Relaxed structures from a DFT study of these cases:
- the reaction OctSH → C8H17S* + H* (by S-H scission, opening one of the surface's Si-O bonds; OctSH = 1-octanethiol) on amorphous SiO2 with 4.1 OH per nm²
- the reaction OH* + OctSH → C8H17S* + H2O (OctSH = 1-octanethiol) on amorphous SiO2 with 4.1 OH per nm²
- 1-octanethiol adsorbed on amorphous SiO2 with 4.1 OH per nm²

They can include metastable forms and reference structures, such as a clean host or a free molecule. Learned potentials proposed many of the starting structures, and made any amorphous part.

A slab (C8H42O120SSi58), relaxed in r2SCAN+rVV10 with the first 68 atoms held:
229
Lattice="16.9037 0 0 -0.0083 17.1644 0 0 0 32.5" pbc="T T F"
H 10.616 1.342 6
H 2.16 9.924 6
H 2.668 0.668 6.221
H 15.612 7.37 6.189
H 7.798 8.538 6.236
H 11.116 9.25 6.221
H 7.156 15.953 6.189
H 16.245 17.12 6.236
O 8.445 7.943 6.618
O 16.893 16.526 6.618
O 2.127 1.013 6.933
O 10.575 9.595 6.933
O 16.772 5.327 7.092
O 8.316 13.909 7.092
H 2.018 3.974 7.212
H 10.465 12.556 7.212
Si 10.798 1.415 7.449
Si 15.903 6.655 7.436
Si 2.342 9.997 7.449
Si 7.447 15.237 7.436
O 12.301 2.023 7.744
Si 9.534 8.569 7.654
O 3.845 10.605 7.744
Si 1.078 17.151 7.654
H 5.013 0.811 7.884
H 13.461 9.393 7.884
Si 1.007 4.649 8.027
Si 9.455 13.231 8.027
O 9.667 2.399 8.086
O 14.518 6.223 8.148
O 2.218 8.501 8.092
O 1.211 10.981 8.086
O 6.062 14.805 8.148
O 10.665 17.083 8.092
O 10.306 7.273 8.21
O 1.85 15.855 8.21
O 16.693 7.598 8.481
O 8.237 16.18 8.481
O 14.925 2.126 8.704
O 6.469 10.708 8.704
O 0.375 0.865 8.784
O 1.732 5.891 8.81
O 8.822 9.447 8.784
O 10.179 14.474 8.81
O 10.386 4.781 8.875
O 1.93 13.363 8.875
Si 13.327 1.973 9.001
O 0.263 3.551 8.951
Si 1.32 7.47 8.968
Si 4.871 10.555 9.001
O 8.71 12.133 8.951
Si 9.767 16.052 8.968
Si 16.445 2.143 9.301
Si 9.608 3.451 9.312
Si 10.825 6.255 9.347
Si 7.989 10.725 9.301
Si 1.152 12.034 9.312
Si 2.369 14.837 9.347
O 13.062 0.506 9.647
O 4.605 9.089 9.647
O 8.096 3.811 9.835
O 16.543 12.393 9.835
O 12.956 3.131 10.101
O 4.5 11.713 10.101
O 10.351 2.717 10.562
O 1.894 11.3 10.562
O 10.039 6.651 10.685
O 1.583 15.233 10.685
Si 5.178 0.864 9.329
Si 13.62 9.45 9.327
O 6.317 1.983 9.455
O 14.745 10.579 9.468
O 12.415 6.215 9.662
Si 14.005 6.526 9.668
O 3.959 14.796 9.661
Si 5.551 15.104 9.67
O 14.189 8.091 9.99
O 5.737 16.669 9.989
O 12.258 9.809 10.137
O 3.831 1.238 10.154
O 1.251 7.871 10.537
O 9.705 16.453 10.537
Si 7.004 2.892 10.569
Si 15.448 11.483 10.576
O 14.901 5.775 10.805
O 6.455 14.355 10.802
O 16.497 1.979 10.902
O 8.045 10.55 10.903
Si 13.203 0.098 11.216
Si 4.748 8.675 11.213
O 5.82 3.751 11.274
O 14.27 12.347 11.288
O 6.16 7.97 11.485
O 14.611 16.573 11.504
O 7.911 1.987 11.576
O 2.117 2.531 11.551
O 16.354 10.571 11.578
O 10.555 11.099 11.578
Si 3.272 1.398 11.667
Si 13.177 3.004 11.704
O 3.529 7.753 11.71
Si 11.714 9.975 11.652
Si 4.72 11.578 11.707
O 11.981 16.339 11.715
O 0.16 4.375 11.774
O 8.607 12.943 11.794
Si 9.468 2.359 11.911
Si 0.569 2.797 11.913
Si 1.011 10.944 11.91
Si 9.001 11.363 11.936
O 14.657 3.515 12.032
Si 15.527 4.873 12.003
Si 1.963 8.099 11.965
O 6.202 12.091 12.011
Si 7.068 13.45 12.007
Si 10.411 16.677 11.968
O 13.122 1.448 12.104
Si 10.056 7.342 12.143
O 4.666 10.022 12.099
Si 1.602 15.931 12.14
O 11.184 8.533 12.225
O 2.719 17.123 12.214
O 8.626 8.02 12.382
O 0.169 16.61 12.38
O 10.194 1.045 12.491
O 1.735 9.63 12.489
O 4.449 1.993 12.648
O 12.905 10.566 12.625
Si 5.194 3.445 12.743
O 12.19 3.777 12.726
O 3.737 12.348 12.736
O 9.387 3.67 12.847
Si 7.085 7.854 12.805
Si 13.641 12.028 12.754
O 0.921 12.255 12.845
Si 15.54 16.445 12.818
O 1.429 7.173 13.172
O 9.884 15.745 13.171
O 10.234 6.187 13.273
O 1.769 14.771 13.262
O 0.379 2.228 13.404
O 4.143 4.528 13.352
O 6.791 6.36 13.356
O 8.809 10.783 13.427
O 12.584 13.09 13.384
O 15.234 14.955 13.369
O 15.417 5.45 13.511
O 6.949 14.022 13.513
O 6.498 3.624 13.71
O 14.945 12.206 13.721
O 15.266 0.497 13.883
O 6.787 9.065 13.854
Si 1.234 13.397 13.949
Si 9.691 4.808 13.957
Si 12.22 3.679 14.378
Si 6.849 5.089 14.365
Si 3.764 12.272 14.39
Si 15.297 13.675 14.372
H 13.035 1.595 14.455
Si 16.179 1.739 14.47
H 11.481 9.898 14.466
Si 7.674 10.303 14.487
O 3.484 6.695 14.747
Si 1.947 7.249 14.725
H 14.261 9.2 14.657
H 4.664 10.24 14.673
Si 10.389 15.802 14.73
O 15.266 3.025 14.81
Si 4.114 5.227 14.839
O 6.729 11.581 14.751
O 11.935 15.271 14.754
O 12.335 2.126 14.856
O 10.823 4.238 14.94
Si 14.954 4.635 14.867
O 13.341 4.673 14.949
O 8.374 5.039 14.879
O 3.86 10.725 14.894
O 2.359 12.826 14.933
Si 6.486 13.2 14.867
O 16.822 13.627 14.878
Si 12.562 13.798 14.874
O 4.873 13.274 14.96
H 10.872 0.82 15.139
H 2.481 9.422 15.138
H 12.398 7.618 15.195
O 10.273 0.098 15.377
O 5.637 5.314 15.424
O 1.855 8.713 15.358
O 14.096 13.905 15.438
O 1.053 6.232 15.634
H 16.426 10.333 15.638
O 9.511 14.761 15.619
C 14.125 8.859 15.689
O 0.117 1.235 15.757
O 3.129 4.397 15.842
H 14.758 7.971 15.81
S 11.444 9.728 15.796
H 1.563 5.466 15.945
C 12.695 8.395 15.901
H 9.235 9.524 15.918
O 8.314 9.826 15.878
O 11.61 12.973 15.896
H 10.031 14.008 15.948
H 3.229 3.452 15.97
H 11.739 12.017 16.036
H 16.396 5.813 16.05
H 7.958 14.34 16.05
O 15.539 5.352 16.167
O 7.118 13.853 16.172
H 14.08 10.885 16.433
H 16.55 0.892 16.518
C 14.577 9.936 16.666
C 16.083 10.137 16.661
H 1.615 11.243 16.735
H 12.563 7.994 16.908
H 16.574 9.204 16.96
H 16.181 12.224 17.178
C 16.542 11.266 17.573
H 3.673 12.49 17.629
H 14.252 9.665 17.679
C 1.152 11.319 17.723
H 1.346 13.448 17.801
H 1.491 10.438 18.282
C 1.651 12.585 18.403
H 16.078 11.155 18.561
C 3.161 12.596 18.588
H 3.506 13.526 19.043
H 3.484 11.771 19.226
H 1.156 12.697 19.374

A slab (H24O120Si58), relaxed in r2SCAN+rVV10 with the first 68 atoms held:
202
Lattice="16.9037 0 0 -0.0083 17.1644 0 0 0 32.5" pbc="T T F"
H 10.616 1.342 6
H 2.16 9.924 6
H 2.668 0.668 6.221
H 15.612 7.37 6.189
H 7.798 8.538 6.236
H 11.116 9.25 6.221
H 7.156 15.953 6.189
H 16.245 17.12 6.236
O 8.445 7.943 6.618
O 16.893 16.526 6.618
O 2.127 1.013 6.933
O 10.575 9.595 6.933
O 16.772 5.327 7.092
O 8.316 13.909 7.092
H 2.018 3.974 7.212
H 10.465 12.556 7.212
Si 10.798 1.415 7.449
Si 15.903 6.655 7.436
Si 2.342 9.997 7.449
Si 7.447 15.237 7.436
O 12.301 2.023 7.744
Si 9.534 8.569 7.654
O 3.845 10.605 7.744
Si 1.078 17.151 7.654
H 5.013 0.811 7.884
H 13.461 9.393 7.884
Si 1.007 4.649 8.027
Si 9.455 13.231 8.027
O 9.667 2.399 8.086
O 14.518 6.223 8.148
O 2.218 8.501 8.092
O 1.211 10.981 8.086
O 6.062 14.805 8.148
O 10.665 17.083 8.092
O 10.306 7.273 8.21
O 1.85 15.855 8.21
O 16.693 7.598 8.481
O 8.237 16.18 8.481
O 14.925 2.126 8.704
O 6.469 10.708 8.704
O 0.375 0.865 8.784
O 1.732 5.891 8.81
O 8.822 9.447 8.784
O 10.179 14.474 8.81
O 10.386 4.781 8.875
O 1.93 13.363 8.875
Si 13.327 1.973 9.001
O 0.263 3.551 8.951
Si 1.32 7.47 8.968
Si 4.871 10.555 9.001
O 8.71 12.133 8.951
Si 9.767 16.052 8.968
Si 16.445 2.143 9.301
Si 9.608 3.451 9.312
Si 10.825 6.255 9.347
Si 7.989 10.725 9.301
Si 1.152 12.034 9.312
Si 2.369 14.837 9.347
O 13.062 0.506 9.647
O 4.605 9.089 9.647
O 8.096 3.811 9.835
O 16.543 12.393 9.835
O 12.956 3.131 10.101
O 4.5 11.713 10.101
O 10.351 2.717 10.562
O 1.894 11.3 10.562
O 10.039 6.651 10.685
O 1.583 15.233 10.685
Si 5.177 0.866 9.33
Si 13.625 9.448 9.329
O 6.315 1.986 9.455
O 14.764 10.566 9.454
O 12.415 6.214 9.66
Si 14.005 6.523 9.67
O 3.959 14.796 9.66
Si 5.55 15.106 9.67
O 14.193 8.088 9.988
O 5.738 16.67 9.988
O 3.833 1.236 10.159
O 12.28 9.821 10.157
O 1.257 7.872 10.536
O 9.703 16.454 10.536
Si 7.003 2.893 10.569
Si 15.451 11.474 10.568
O 14.9 5.773 10.81
O 6.445 14.355 10.809
O 16.493 1.977 10.902
O 8.039 10.558 10.903
Si 13.202 0.097 11.215
Si 4.747 8.68 11.214
O 5.819 3.754 11.274
O 14.266 12.335 11.271
O 2.111 2.527 11.548
O 6.163 7.989 11.497
O 14.608 16.569 11.502
O 7.908 1.986 11.575
O 16.357 10.567 11.575
O 10.56 11.108 11.553
Si 3.267 1.398 11.67
Si 13.173 3.003 11.705
O 3.533 7.757 11.716
Si 11.717 9.979 11.67
Si 4.719 11.586 11.704
O 11.979 16.339 11.715
O 0.157 4.374 11.774
O 8.605 12.955 11.779
Si 9.466 2.362 11.91
Si 0.563 2.797 11.912
Si 1.01 10.944 11.91
Si 9.012 11.377 11.916
O 14.652 3.514 12.034
Si 15.523 4.871 12.011
Si 1.963 8.1 11.966
O 6.199 12.094 12.03
Si 7.068 13.453 12.01
Si 10.41 16.682 11.966
O 13.123 1.446 12.104
Si 10.06 7.345 12.142
O 4.667 10.028 12.105
Si 1.602 15.928 12.143
O 11.181 8.536 12.217
O 2.721 17.12 12.218
O 8.629 8.03 12.375
O 0.17 16.612 12.373
O 10.194 1.049 12.489
O 1.74 9.632 12.489
O 4.438 2.004 12.653
Si 5.186 3.455 12.741
O 12.181 3.769 12.726
O 12.889 10.584 12.652
Si 13.636 12.036 12.738
O 3.727 12.354 12.724
O 9.375 3.672 12.846
Si 7.096 7.86 12.809
O 0.919 12.253 12.847
Si 15.542 16.443 12.813
O 1.426 7.174 13.17
O 9.876 15.756 13.172
O 4.14 4.55 13.343
O 10.221 6.186 13.268
O 12.588 13.129 13.34
O 1.76 14.768 13.269
O 0.376 2.227 13.403
O 6.793 6.369 13.356
O 8.824 10.805 13.407
O 15.24 14.953 13.364
O 15.42 5.435 13.523
O 6.958 14.02 13.521
O 6.486 3.632 13.714
O 14.935 12.214 13.71
O 15.27 0.486 13.885
O 6.811 9.066 13.881
Si 9.685 4.81 13.955
Si 1.227 13.391 13.957
Si 12.211 3.674 14.378
Si 6.844 5.095 14.364
H 4.555 10.171 14.43
Si 3.755 12.257 14.377
Si 15.29 13.675 14.367
H 13.042 1.599 14.486
Si 16.179 1.731 14.47
Si 7.716 10.312 14.469
Si 1.925 7.252 14.73
Si 10.376 15.833 14.731
O 15.249 3.002 14.807
Si 4.106 5.245 14.832
O 3.471 6.714 14.756
O 3.864 10.7 14.847
O 6.789 11.587 14.797
Si 12.551 13.819 14.83
O 11.919 15.29 14.76
O 12.319 2.119 14.855
O 10.813 4.231 14.937
Si 14.95 4.617 14.875
O 13.338 4.657 14.949
O 8.367 5.041 14.881
O 2.356 12.813 14.937
Si 6.491 13.2 14.873
O 16.813 13.619 14.884
O 4.878 13.24 14.952
H 10.881 0.849 15.132
H 2.418 9.432 15.136
O 10.27 0.133 15.366
O 5.63 5.337 15.419
O 1.807 8.715 15.366
O 14.074 13.91 15.42
O 1.04 6.226 15.631
O 9.487 14.81 15.633
O 0.13 1.232 15.751
O 3.129 4.401 15.83
O 8.562 9.812 15.756
O 11.571 12.971 15.823
H 3.206 3.448 15.913
H 1.547 5.453 15.929
H 11.612 12.012 15.86
H 9.992 14.036 15.931
H 16.374 5.806 16.069
H 7.918 14.386 16.067
O 15.548 5.297 16.185
O 7.092 13.877 16.183
H 16.573 0.894 16.52
H 8.092 9.469 16.517
